Relaxed point defects in AlSi29NC29 (P31m)

Each is one defect in a periodic cell, named by the atoms that it adds and removes. Nearby atoms may have rearranged, and its site needn't be the most stable one. Unless it was free, the lattice is the bulk crystal's, which may come from another functional.

Al in place of one N atom (Al4C87N2Si87, charge -1, atomic moments summing to 0.4 μB), loosely relaxed in r2SCAN:
180
Lattice="7.9958 4.6164 0 0 9.2327 0 0 0 25.2347" pbc="T T T"
Al 7.987 13.827 1.583
C 5.269 6.188 1.898
C 2.728 7.656 1.898
C 7.987 7.757 1.896
C 7.994 10.688 1.899
C 2.728 10.794 1.895
C 5.261 12.265 1.898
N 2.665 4.615 2.001
N 5.33 9.231 2.003
Si 1.771 3.066 2.526
Si 4.459 4.614 2.529
Si 1.767 6.17 2.529
Si 4.439 7.685 2.535
Si 7.121 9.225 2.536
Si 4.43 10.781 2.535
Si 7.032 6.278 2.585
Si 1.925 9.229 2.586
Si 7.024 12.165 2.599
C 1.778 3.08 4.43
C 4.444 4.62 4.432
C 1.778 6.16 4.432
C 4.447 7.703 4.435
C 7.103 9.236 4.436
C 4.447 10.769 4.435
C 7.092 6.186 4.483
C 1.811 9.235 4.483
C 7.093 12.285 4.488
Si 0.001 0 5.022
Si 2.666 4.616 5.053
Si 5.328 6.162 5.072
Si 2.673 7.695 5.072
Si 7.991 7.699 5.072
Si 5.331 9.232 5.068
Si 2.673 10.77 5.071
Si 7.992 10.764 5.074
Si 5.326 12.303 5.073
C 7.994 13.842 6.948
C 2.666 1.54 6.968
C 0.003 3.077 6.969
C 5.32 3.073 6.969
C 2.664 4.61 6.957
C 0.004 6.142 6.97
C 5.321 6.148 6.969
C 2.667 7.681 6.968
C 5.329 9.227 6.966
Si 1.778 3.078 7.587
Si 4.438 4.614 7.587
Si 1.779 6.149 7.587
Si 7.108 6.15 7.575
Si 4.44 7.689 7.589
Si 1.773 9.231 7.574
Si 7.109 9.23 7.589
Si 4.44 10.771 7.589
Si 7.108 12.31 7.574
C 1.779 3.082 9.483
C 4.441 4.62 9.483
C 1.779 6.157 9.482
C 7.109 6.158 9.477
C 4.444 7.699 9.483
C 1.777 9.236 9.476
C 7.106 9.236 9.484
C 4.444 10.773 9.483
C 7.109 12.314 9.477
Si 0 -0.001 10.101
Si 0 3.077 10.103
Si 2.665 4.616 10.107
Si 0 6.155 10.102
Si 5.331 6.155 10.102
Si 2.665 7.694 10.102
Si 5.33 9.232 10.108
Si 2.665 10.77 10.102
Si 5.331 12.31 10.101
C 2.664 4.61 11.999
C 5.33 6.149 11.997
C 2.663 7.689 11.996
C 7.994 7.687 11.997
C 5.329 9.227 12.001
C 2.663 10.765 11.996
C 7.994 10.766 11.996
C 5.33 12.305 11.996
C 7.994 13.843 11.997
Si 1.776 3.075 12.623
Si 4.443 4.614 12.623
Si 1.776 6.154 12.622
Si 7.107 6.153 12.624
Si 4.441 7.691 12.623
Si 1.776 9.231 12.623
Si 7.108 9.231 12.623
Si 4.441 10.771 12.622
Si 7.107 12.308 12.623
C 1.778 3.081 14.514
C 4.445 4.62 14.513
C 1.778 6.16 14.513
C 7.109 6.158 14.516
C 4.443 7.697 14.514
C 1.778 9.237 14.515
C 7.11 9.237 14.514
C 4.443 10.776 14.513
C 7.11 12.315 14.515
Si 0.001 0 15.146
Si 2.665 1.538 15.144
Si 0.001 3.077 15.144
Si 5.332 3.078 15.143
Si 2.666 4.617 15.139
Si 0.001 6.156 15.144
Si 5.331 6.155 15.144
Si 2.665 7.695 15.144
Si 5.331 9.233 15.14
C 2.664 4.611 17.023
C 5.33 6.15 17.033
C 2.664 7.69 17.033
C 7.994 7.688 17.033
C 5.329 9.228 17.024
C 2.664 10.766 17.032
C 7.994 10.767 17.033
C 5.33 12.305 17.032
C 7.994 13.845 17.035
Si 1.779 3.08 17.66
Si 4.438 4.615 17.66
Si 1.779 6.151 17.66
Si 7.109 6.152 17.67
Si 4.444 7.696 17.66
Si 1.774 9.232 17.669
Si 7.103 9.232 17.661
Si 4.444 10.767 17.661
Si 7.109 12.312 17.669
C 1.782 3.088 19.541
C 4.438 4.622 19.542
C 1.782 6.155 19.541
C 4.446 7.702 19.54
C 7.106 9.239 19.542
C 4.447 10.773 19.542
C 7.112 6.156 19.562
C 1.774 9.238 19.561
C 7.112 12.32 19.561
Si 0.001 0.001 20.219
Si 2.671 1.549 20.173
Si 0.006 3.088 20.173
Si 5.322 3.08 20.174
Si 2.666 4.617 20.201
Si 0.007 6.149 20.174
Si 5.32 6.156 20.173
Si 2.671 7.686 20.173
Si 5.331 9.233 20.195
C 2.676 1.552 22.04
C 0.008 3.092 22.04
C 5.311 3.074 22.042
C 0.009 6.135 22.042
C 5.308 6.152 22.04
C 2.676 7.672 22.04
C 2.664 4.611 22.097
C 5.33 9.229 22.087
C -0.001 9.229 22.153
Si 1.772 3.067 22.73
Si 4.453 4.616 22.73
Si 1.772 6.164 22.73
Si 7.054 6.246 22.67
Si 4.437 7.685 22.729
Si 1.882 9.231 22.67
Si 7.12 9.234 22.728
Si 4.437 10.783 22.727
Si 7.06 12.227 22.674
Al 0.007 0.016 24.461
C 7.029 6.296 24.521
C 1.934 9.235 24.521
C 7.043 12.198 24.531
C 1.739 3.012 24.603
C 4.529 4.62 24.602
C 1.735 6.233 24.602
C 4.406 7.632 24.59
C 7.191 9.239 24.59
C 4.405 10.848 24.59
Al 2.666 4.619 25.196
Si 0 6.152 25.197
Si 5.327 6.163 25.198
Si 2.673 7.695 25.198
Si 7.992 7.704 25.196
Al 5.332 9.235 25.188
Si 2.676 10.773 25.195
Si 5.327 12.308 25.197

Al in place of one C atom (Al4C86N3Si87, charge -1), relaxed in r2SCAN:
180
Lattice="7.9958 4.6164 0 0 9.2327 0 0 0 25.2347" pbc="T T T"
Al 0.006 3.063 1.772
C 5.302 6.134 1.892
C 2.666 7.691 1.907
C 2.686 10.759 1.893
C 7.986 10.795 1.892
C 5.329 12.305 1.903
N 2.76 4.658 2.012
N 5.246 9.283 2.012
N 7.993 13.736 2.015
Si 4.467 4.636 2.539
Si 1.775 6.147 2.534
Si 4.453 7.7 2.535
Si 1.769 9.239 2.535
Si 4.409 10.783 2.539
Si 7.112 12.274 2.539
Si 1.991 3.119 2.655
Si 7.037 5.947 2.656
Si 6.972 9.385 2.651
C 4.445 4.625 4.445
C 1.778 6.148 4.441
C 4.455 7.703 4.442
C 1.769 9.244 4.442
C 4.44 10.776 4.446
C 7.111 12.312 4.445
C 1.836 3.088 4.528
C 7.09 6.109 4.528
C 7.073 9.283 4.527
Si 0.001 3.08 5.039
Si 5.331 3.078 5.07
Si 2.684 4.627 5.109
Si 5.321 6.149 5.098
Si 2.666 7.695 5.056
Si 0.001 9.214 5.109
Si 5.315 9.244 5.108
Si 2.677 10.768 5.099
Si 7.994 10.785 5.098
C 2.668 4.621 6.992
C 0.006 6.157 6.987
C 5.319 6.154 6.987
C 2.664 7.689 6.962
C 7.994 7.688 6.959
C 0.005 9.218 6.992
C 5.318 9.227 6.992
C 2.666 10.756 6.987
C 5.329 12.306 6.97
Si 1.774 3.076 7.59
Si 4.443 4.616 7.605
Si 1.78 6.161 7.604
Si 7.108 6.156 7.59
Si 4.434 7.693 7.604
Si 1.78 9.225 7.604
Si 7.109 9.229 7.59
Si 4.44 10.772 7.605
Si 7.107 12.307 7.605
C 1.777 3.082 9.484
C 4.445 4.619 9.492
C 1.78 6.162 9.492
C 7.109 6.16 9.484
C 4.44 7.698 9.492
C 1.78 9.234 9.492
C 7.109 9.236 9.484
C 4.444 10.778 9.492
C 7.106 12.314 9.492
Si 0 0.001 10.11
Si 2.665 1.54 10.111
Si 0 3.078 10.108
Si 5.331 3.078 10.116
Si 2.665 4.616 10.11
Si 0 6.155 10.111
Si 5.331 6.156 10.111
Si 2.665 7.694 10.118
Si 5.331 9.233 10.11
C 2.663 4.611 11.997
C 5.329 6.15 11.997
C 2.663 7.689 12.001
C 7.994 7.689 11.996
C 5.329 9.228 11.997
C 2.663 10.767 11.997
C 7.994 10.766 11.997
C 5.328 12.305 12
C 7.993 13.844 11.997
Si 1.776 3.076 12.624
Si 4.441 4.615 12.624
Si 1.776 6.153 12.625
Si 7.107 6.154 12.624
Si 4.442 7.693 12.624
Si 1.776 9.232 12.624
Si 7.107 9.231 12.624
Si 4.441 10.77 12.624
Si 7.107 12.309 12.624
C 1.778 3.082 14.508
C 4.443 4.622 14.507
C 1.778 6.16 14.507
C 7.109 6.16 14.507
C 4.444 7.699 14.507
C 1.778 9.238 14.507
C 7.109 9.238 14.507
C 4.443 10.776 14.507
C 7.109 12.315 14.507
Si 0 0.001 15.137
Si 2.665 1.54 15.138
Si 0 3.079 15.138
Si 5.331 3.079 15.136
Si 2.665 4.617 15.137
Si 0 6.156 15.138
Si 5.331 6.156 15.138
Si 2.665 7.695 15.136
Si 5.331 9.234 15.137
C 2.664 4.613 17.017
C 5.328 6.151 17.019
C 2.664 7.69 17.015
C 7.994 7.69 17.02
C 5.328 9.229 17.017
C 2.664 10.767 17.019
C 7.995 10.768 17.019
C 5.329 12.306 17.015
C 7.994 13.845 17.017
Si 4.441 4.614 17.65
Si 1.778 3.078 17.652
Si 1.778 6.156 17.651
Si 7.107 6.153 17.652
Si 4.44 7.695 17.651
Si 1.776 9.23 17.651
Si 7.105 9.233 17.652
Si 4.443 10.771 17.65
Si 7.106 12.312 17.65
C 1.783 3.084 19.53
C 4.443 4.619 19.526
C 1.782 6.163 19.528
C 7.107 6.157 19.53
C 4.44 7.701 19.527
C 1.778 9.234 19.528
C 7.106 9.242 19.53
C 4.447 10.778 19.526
C 7.107 12.319 19.526
Si 0 3.08 20.154
Si 5.331 3.079 20.169
Si 2.669 4.625 20.17
Si 0.005 6.166 20.158
Si 5.321 6.157 20.158
Si 2.665 7.696 20.177
Si 0.004 9.229 20.17
Si 5.323 9.234 20.17
Si 2.67 10.765 20.157
C 0.007 6.17 22.022
C 5.309 6.151 22.023
C 7.994 7.691 22.021
C 5.316 9.229 22.05
C 2.674 10.751 22.022
C 5.329 12.306 22.047
C 2.67 4.624 22.051
C 2.664 7.69 22.061
C 0.005 9.219 22.051
Si 1.805 3.063 22.635
Si 7.081 6.141 22.635
Si 7.105 9.264 22.635
Si 4.451 4.616 22.704
Si 1.769 6.163 22.709
Si 4.439 7.685 22.709
Si 1.787 9.235 22.709
Si 4.437 10.78 22.704
Si 7.102 12.304 22.704
C 1.796 3.013 24.464
C 7.04 6.189 24.468
C 7.162 9.287 24.464
C 4.519 4.618 24.582
C 1.735 6.225 24.597
C 4.409 7.632 24.595
C 1.856 9.24 24.596
C 4.407 10.842 24.582
C 7.071 12.257 24.582
Si 0.002 3.086 24.827
Si 2.667 1.555 25.158
Si 5.331 3.08 25.166
Al 2.662 4.603 25.168
Al 7.986 4.633 25.169
Si 5.343 6.15 25.158
Si 2.665 7.696 25.181
Al 5.347 9.237 25.17
Si 7.983 10.769 25.158

Si in place of one N atom (Al3C87N2Si88, charge +1), loosely relaxed in r2SCAN:
180
Lattice="7.9958 4.6164 0 0 9.2327 0 0 0 25.2347" pbc="T T T"
Si 5.3 3.107 0.011
Si 0.03 6.149 0.011
Si 7.887 13.68 1.498
C 5.239 6.16 1.88
C 2.704 7.623 1.878
C 7.966 7.699 1.876
C 7.976 10.648 1.925
C 2.671 10.752 1.875
C 5.223 12.237 1.926
N 2.64 4.585 1.992
N 5.307 9.205 1.995
Si 1.748 3.041 2.528
Si 4.414 4.589 2.546
Si 1.755 6.126 2.546
Si 6.993 6.227 2.49
Si 4.419 7.668 2.539
Si 1.882 9.175 2.486
Si 7.091 9.175 2.549
Si 4.387 10.736 2.549
Si 6.973 12.092 2.616
C 1.753 3.055 4.412
C 4.412 4.592 4.425
C 1.755 6.124 4.425
C 7.079 6.122 4.393
C 4.421 7.674 4.42
C 1.746 9.2 4.391
C 7.074 9.198 4.428
C 4.413 10.733 4.428
C 7.065 12.254 4.468
Si 7.964 13.811 5.027
Si 2.639 4.586 5.067
Si 5.303 6.126 5.055
Si 2.64 7.664 5.054
Si 7.97 7.656 5.051
Si 5.302 9.2 5.075
Si 2.632 10.738 5.051
Si 7.972 10.725 5.079
Si 5.288 12.275 5.078
C 2.64 4.586 6.95
C 5.307 6.127 6.942
C 2.641 7.666 6.942
C 7.971 7.661 6.94
C 2.637 10.74 6.94
C 7.97 13.818 6.927
C 5.307 9.204 6.955
C 7.975 10.735 6.957
C 5.298 12.28 6.956
Si 1.753 3.051 7.579
Si 4.419 4.594 7.584
Si 1.756 6.131 7.584
Si 7.087 6.127 7.575
Si 4.419 7.67 7.581
Si 1.75 9.208 7.575
Si 7.086 9.204 7.586
Si 4.415 10.746 7.586
Si 7.085 12.286 7.576
C 1.762 3.067 9.468
C 4.426 4.608 9.471
C 1.763 6.146 9.471
C 7.093 6.144 9.465
C 4.426 7.683 9.469
C 1.76 9.222 9.465
C 7.092 9.22 9.472
C 4.425 10.761 9.472
C 7.093 12.301 9.466
Si 2.65 4.604 10.102
Si 5.315 6.143 10.101
Si 2.65 7.682 10.101
Si 7.98 7.679 10.101
Si 5.314 9.219 10.102
Si 2.648 10.758 10.101
Si 7.981 10.759 10.1
Si 5.315 12.298 10.1
Si 7.98 13.836 10.099
C 2.653 4.607 11.993
C 5.319 6.146 11.992
C 2.653 7.686 11.992
C 7.984 7.684 11.992
C 5.319 9.224 11.993
C 2.653 10.762 11.993
C 7.983 10.762 11.991
C 5.319 12.301 11.991
C 7.984 13.84 11.991
Si 1.766 3.073 12.621
Si 4.433 4.612 12.62
Si 1.766 6.152 12.62
Si 7.098 6.151 12.62
Si 4.432 7.69 12.621
Si 1.766 9.229 12.621
Si 7.098 9.229 12.621
Si 4.432 10.768 12.62
Si 7.097 12.307 12.62
C 1.774 3.088 14.516
C 4.44 4.627 14.514
C 1.774 6.166 14.514
C 7.105 6.166 14.515
C 4.439 7.704 14.516
C 1.774 9.243 14.516
C 7.106 9.244 14.515
C 4.439 10.783 14.515
C 7.105 12.322 14.514
Si 2.662 1.546 15.141
Si 5.329 3.087 15.14
Si 2.662 4.625 15.138
Si 7.993 4.625 15.14
Si 5.328 6.163 15.141
Si 2.661 7.702 15.141
Si 7.992 7.702 15.141
Si 5.328 9.242 15.137
Si 7.993 10.782 15.14
C 0.001 0.013 17.039
C 2.667 1.55 17.04
C 5.334 3.09 17.039
C 2.666 4.628 17.033
C 0 6.17 17.039
C 5.332 6.166 17.04
C 2.664 7.706 17.04
C 7.995 7.706 17.04
C 5.332 9.246 17.032
Si 1.781 3.097 17.656
Si 4.442 4.631 17.658
Si 1.778 6.168 17.658
Si 7.111 6.171 17.663
Si 4.446 7.714 17.653
Si 1.777 9.25 17.663
Si 7.108 9.254 17.658
Si 4.45 10.788 17.657
Si 7.113 12.332 17.663
C 1.789 3.112 19.55
C 4.453 7.728 19.545
C 4.447 4.643 19.559
C 1.785 6.18 19.558
C 7.118 6.186 19.573
C 1.786 9.265 19.572
C 7.113 9.272 19.556
C 4.461 10.803 19.556
C 7.123 12.352 19.576
Si 0.014 0.036 20.197
Si 2.685 1.579 20.164
Si 0.014 3.121 20.164
Si 5.341 3.108 20.18
Si 2.672 4.641 20.194
Si 0.01 6.186 20.179
Si 5.325 6.183 20.164
Si 2.681 7.71 20.163
Si 5.338 9.259 20.189
C 2.698 1.586 22.045
C 0.015 3.135 22.046
C 5.312 6.18 22.047
C 2.687 7.694 22.045
C 5.346 3.11 22.091
C 2.672 4.639 22.102
C 0.011 6.19 22.09
C 5.339 9.258 22.093
C 0.024 0.052 22.177
Si 7.049 6.301 22.649
Si 1.923 9.26 22.648
Si 1.781 3.098 22.718
Si 4.454 4.646 22.732
Si 1.786 6.186 22.732
Si 4.446 7.714 22.716
Si 7.122 9.273 22.725
Si 4.459 10.811 22.724
Si 7.101 12.31 22.684
Al 0.078 0.142 24.353
C 7.021 6.334 24.53
C 1.965 9.254 24.525
C 1.739 3.024 24.596
C 4.527 4.636 24.61
C 1.739 6.246 24.609
C 4.411 7.653 24.581
C 7.187 9.287 24.592
C 4.438 10.877 24.592
C 7.116 12.339 24.787
Si 2.697 1.567 25.18
Al 2.664 4.626 25.191
Si 5.308 6.181 25.184
Si 2.688 7.694 25.181
Si 7.994 7.742 25.181
Al 5.331 9.248 25.188

Si in place of one N atom (Al3C87N2Si88, charge -1), loosely relaxed in r2SCAN:
180
Lattice="7.9958 4.6164 0 0 9.2327 0 0 0 25.2347" pbc="T T T"
Si 7.995 13.845 1.79
C 5.282 6.183 1.897
C 2.717 7.666 1.896
C 7.987 7.745 1.897
C 7.987 10.708 1.898
C 2.717 10.787 1.896
C 5.283 12.269 1.897
N 2.665 4.615 2.003
N 5.33 9.231 2.004
Si 1.773 3.068 2.526
Si 4.458 4.613 2.528
Si 1.767 6.169 2.528
Si 4.44 7.687 2.531
Si 7.119 9.228 2.531
Si 4.432 10.781 2.53
Si 7.021 6.3 2.605
Si 1.946 9.229 2.606
Si 7.023 12.163 2.609
C 1.778 3.082 4.432
C 4.445 4.622 4.433
C 1.779 6.161 4.433
C 4.447 7.704 4.435
C 7.104 9.238 4.436
C 4.447 10.772 4.435
C 7.088 6.195 4.494
C 1.82 9.236 4.494
C 7.09 12.282 4.496
Si 0.001 0.002 5.03
Si 2.666 4.617 5.058
Si 5.325 6.164 5.08
Si 2.676 7.692 5.08
Si 7.994 7.705 5.08
Si 5.331 9.234 5.068
Si 2.676 10.775 5.08
Si 7.995 10.763 5.081
Si 5.324 12.305 5.08
C 7.994 13.843 6.95
C 2.667 1.542 6.972
C 0.004 3.079 6.972
C 5.32 3.074 6.972
C 2.664 4.611 6.96
C 0.005 6.143 6.973
C 5.321 6.149 6.972
C 2.668 7.681 6.972
C 5.329 9.228 6.966
Si 1.779 3.079 7.592
Si 4.438 4.615 7.592
Si 1.779 6.15 7.592
Si 7.109 6.151 7.578
Si 4.441 7.691 7.594
Si 1.774 9.232 7.578
Si 7.109 9.231 7.594
Si 4.441 10.772 7.594
Si 7.108 12.311 7.579
C 1.78 3.083 9.483
C 4.441 4.62 9.483
C 1.78 6.157 9.483
C 7.109 6.159 9.476
C 4.445 7.7 9.484
C 1.778 9.237 9.476
C 7.107 9.236 9.484
C 4.445 10.773 9.484
C 7.109 12.314 9.476
Si 0.001 0 10.101
Si 2.666 1.538 10.104
Si 0 3.077 10.105
Si 5.332 3.077 10.104
Si 2.665 4.616 10.111
Si 0 6.156 10.104
Si 5.332 6.155 10.104
Si 2.666 7.694 10.104
Si 5.331 9.233 10.111
C 2.664 4.611 11.998
C 5.33 6.149 11.994
C 2.664 7.689 11.994
C 7.994 7.688 11.994
C 5.329 9.227 11.998
C 2.663 10.766 11.994
C 7.994 10.766 11.994
C 5.33 12.305 11.994
C 7.994 13.844 11.993
Si 1.776 3.075 12.623
Si 4.443 4.615 12.623
Si 1.776 6.154 12.623
Si 7.107 6.153 12.622
Si 4.442 7.691 12.623
Si 1.776 9.231 12.622
Si 7.108 9.231 12.623
Si 4.442 10.771 12.623
Si 7.107 12.309 12.622
C 1.778 3.081 14.509
C 4.444 4.62 14.51
C 1.778 6.16 14.509
C 7.109 6.159 14.509
C 4.443 7.697 14.509
C 1.778 9.237 14.509
C 7.11 9.237 14.509
C 4.444 10.776 14.509
C 7.109 12.314 14.509
Si 0.001 0 15.14
Si 2.665 1.538 15.141
Si 0 3.077 15.142
Si 5.332 3.078 15.141
Si 2.666 4.617 15.139
Si 0 6.156 15.141
Si 5.332 6.155 15.141
Si 2.665 7.695 15.141
Si 5.331 9.233 15.139
C 2.664 4.611 17.02
C 5.329 6.149 17.026
C 2.663 7.689 17.025
C 7.994 7.688 17.026
C 5.329 9.227 17.02
C 2.664 10.766 17.025
C 7.994 10.766 17.025
C 5.329 12.305 17.025
C 7.994 13.844 17.024
Si 1.778 3.079 17.658
Si 4.438 4.615 17.658
Si 1.778 6.151 17.658
Si 7.108 6.152 17.662
Si 4.443 7.695 17.657
Si 1.775 9.231 17.662
Si 7.104 9.231 17.658
Si 4.443 10.768 17.658
Si 7.108 12.31 17.661
C 1.781 3.086 19.537
C 4.438 4.621 19.537
C 1.781 6.154 19.537
C 7.11 6.158 19.545
C 4.445 7.701 19.536
C 1.777 9.237 19.545
C 7.105 9.237 19.537
C 4.446 10.772 19.537
C 7.109 12.315 19.544
Si 0 0 20.193
Si 2.669 1.546 20.17
Si 0.004 3.084 20.17
Si 5.324 3.079 20.17
Si 2.665 4.616 20.197
Si 0.005 6.149 20.17
Si 5.323 6.155 20.17
Si 2.669 7.688 20.17
Si 5.331 9.232 20.191
C 2.67 1.545 22.038
C 0.006 3.083 22.038
C 5.315 3.073 22.037
C 0.006 6.138 22.038
C 5.315 6.149 22.038
C 2.67 7.676 22.037
C 2.664 4.61 22.095
C 5.329 9.227 22.084
C 7.994 13.844 22.091
Si 1.769 3.063 22.72
Si 4.456 4.614 22.72
Si 1.769 6.166 22.719
Si 7.078 6.202 22.669
Si 4.435 7.68 22.716
Si 1.832 9.23 22.669
Si 7.122 9.231 22.715
Si 4.434 10.783 22.715
Si 7.08 12.262 22.669
C 7.035 6.283 24.504
C 1.921 9.234 24.504
C 7.042 12.198 24.505
C 1.738 3.01 24.602
C 4.529 4.617 24.601
C 1.734 6.232 24.601
C 4.404 7.629 24.587
C 7.191 9.236 24.587
C 4.402 10.847 24.586
Al 0.002 0.005 24.783
Al 2.666 4.617 25.177
Si 5.338 6.161 25.174
Si 2.667 7.704 25.174
Si 7.986 7.692 25.173
Al 5.331 9.233 25.163
Si 2.67 10.761 25.173
Si 7.987 10.776 25.173
Si 5.339 12.304 25.173

Si in place of one N atom (Al3C87N2Si88, charge +2, atomic moments summing to 0.6 μB), loosely relaxed in r2SCAN:
180
Lattice="7.9958 4.6164 0 0 9.2327 0 0 0 25.2347" pbc="T T T"
Si 7.994 4.627 1.484
C 5.276 3.046 1.892
C 0.003 6.086 1.893
C 5.26 6.182 1.888
C 2.725 7.643 1.888
C 7.99 7.743 1.889
C 2.708 10.788 1.889
N 2.661 4.605 1.993
N 5.329 9.229 1.996
Si 1.773 3.074 2.549
Si 1.782 6.147 2.55
Si 6.999 6.291 2.544
Si 1.949 9.198 2.547
Si 4.434 4.618 2.55
Si 4.44 7.688 2.553
Si 7.106 9.221 2.556
Si 4.435 10.763 2.558
Si 7.017 12.137 2.567
C 1.778 3.082 4.423
C 4.436 4.621 4.424
C 1.783 6.152 4.424
C 7.099 6.164 4.42
C 4.447 7.705 4.427
C 1.786 9.23 4.419
C 7.099 9.236 4.427
C 4.447 10.767 4.427
C 7.104 12.304 4.423
Si 0 0.004 5.043
Si 2.666 1.541 5.072
Si 0 3.079 5.073
Si 5.32 3.08 5.075
Si 2.664 4.613 5.079
Si 0.007 6.146 5.076
Si 5.323 6.156 5.075
Si 2.67 7.687 5.075
Si 5.33 9.231 5.088
C 2.662 10.765 6.95
C 7.993 13.842 6.931
C 2.662 4.608 6.955
C -0.001 6.148 6.951
C 5.326 6.149 6.952
C 2.663 7.686 6.952
C 7.993 7.688 6.95
C 5.328 9.226 6.96
C 5.327 12.305 6.951
Si 1.775 3.074 7.594
Si 4.44 4.615 7.595
Si 1.777 6.152 7.595
Si 7.106 6.151 7.587
Si 4.44 7.691 7.596
Si 1.774 9.229 7.587
Si 7.106 9.229 7.595
Si 4.44 10.769 7.595
Si 7.107 12.309 7.587
C 1.778 3.081 9.476
C 4.443 4.62 9.476
C 1.778 6.159 9.477
C 7.109 6.158 9.472
C 4.443 7.698 9.477
C 1.777 9.236 9.472
C 7.109 9.236 9.477
C 4.443 10.776 9.476
C 7.109 12.315 9.471
Si 0 0 10.109
Si 2.664 1.538 10.109
Si 0 3.076 10.109
Si 5.331 3.078 10.11
Si 2.665 4.616 10.111
Si 0 6.156 10.11
Si 5.331 6.155 10.11
Si 2.665 7.694 10.11
Si 5.33 9.233 10.111
C 2.663 4.611 12
C 5.329 6.15 11.998
C 2.663 7.689 11.998
C 7.994 7.688 11.998
C 5.329 9.227 12
C 2.663 10.765 11.998
C 7.994 10.766 11.998
C 5.329 12.305 11.998
C 7.994 13.844 11.998
Si 1.776 3.075 12.626
Si 4.442 4.614 12.627
Si 1.776 6.154 12.627
Si 7.107 6.153 12.627
Si 4.441 7.692 12.627
Si 1.776 9.231 12.627
Si 7.108 9.231 12.627
Si 4.441 10.77 12.626
Si 7.107 12.309 12.626
C 1.779 3.082 14.521
C 4.445 4.621 14.521
C 1.779 6.16 14.521
C 7.11 6.159 14.521
C 4.444 7.698 14.521
C 1.779 9.237 14.521
C 7.11 9.238 14.521
C 4.444 10.777 14.521
C 7.11 12.316 14.521
Si 0.001 0.001 15.142
Si 2.666 1.539 15.143
Si 0.001 3.078 15.143
Si 5.333 3.079 15.143
Si 2.666 4.617 15.141
Si 0.001 6.158 15.143
Si 5.332 6.156 15.143
Si 2.666 7.696 15.143
Si 5.332 9.234 15.14
C 2.665 4.612 17.039
C -0.001 6.152 17.045
C 5.331 6.15 17.045
C 2.664 7.69 17.045
C 7.995 7.689 17.045
C 0 9.229 17.045
C 5.33 9.229 17.038
C 2.664 10.766 17.045
C 5.331 12.307 17.045
Si 1.778 3.078 17.657
Si 4.44 4.615 17.657
Si 1.779 6.152 17.657
Si 7.109 6.152 17.66
Si 4.444 7.696 17.654
Si 1.775 9.232 17.66
Si 7.106 9.233 17.656
Si 4.445 10.769 17.656
Si 7.11 12.312 17.661
C 1.781 3.086 19.56
C 4.44 4.622 19.561
C 1.783 6.156 19.561
C 7.112 6.159 19.577
C 4.447 7.704 19.554
C 1.777 9.239 19.577
C 7.107 9.241 19.558
C 4.448 10.776 19.559
C 7.114 12.321 19.577
Si 0.003 0.005 20.187
Si 2.673 1.549 20.164
Si 0.006 3.089 20.164
Si 5.326 3.082 20.166
Si 2.667 4.617 20.191
Si 0.007 6.152 20.165
Si 5.322 6.159 20.162
Si 2.673 7.687 20.162
Si 5.333 9.236 20.185
C 2.677 1.549 22.063
C 0.006 3.092 22.062
C 5.316 3.075 22.068
C 2.664 4.609 22.104
C 0.009 6.139 22.067
C 5.308 6.153 22.059
C 2.677 7.671 22.059
C 5.331 9.231 22.094
C 0.002 0.001 22.182
Si 7.047 6.251 22.647
Si 1.889 9.226 22.647
Si 1.774 3.072 22.724
Si 4.444 4.617 22.724
Si 1.778 6.156 22.723
Si 4.441 7.691 22.714
Si 7.114 9.235 22.716
Si 4.442 10.777 22.717
Si 7.064 12.229 22.65
Al 0.012 0.026 24.308
C 1.737 3.011 24.605
C 4.525 4.623 24.605
C 1.74 6.23 24.604
C 7.035 6.277 24.592
C 4.411 7.641 24.583
C 1.916 9.23 24.593
C 7.184 9.242 24.587
C 4.41 10.844 24.588
C 7.057 12.221 24.621
Si 2.686 1.565 25.198
Si 0.01 3.11 25.198
Si 5.3 3.084 25.204
Al 2.665 4.615 25.191
Si 0.02 6.13 25.205
Si 5.299 6.167 25.199
Si 2.69 7.671 25.2
Al 5.333 9.237 25.189
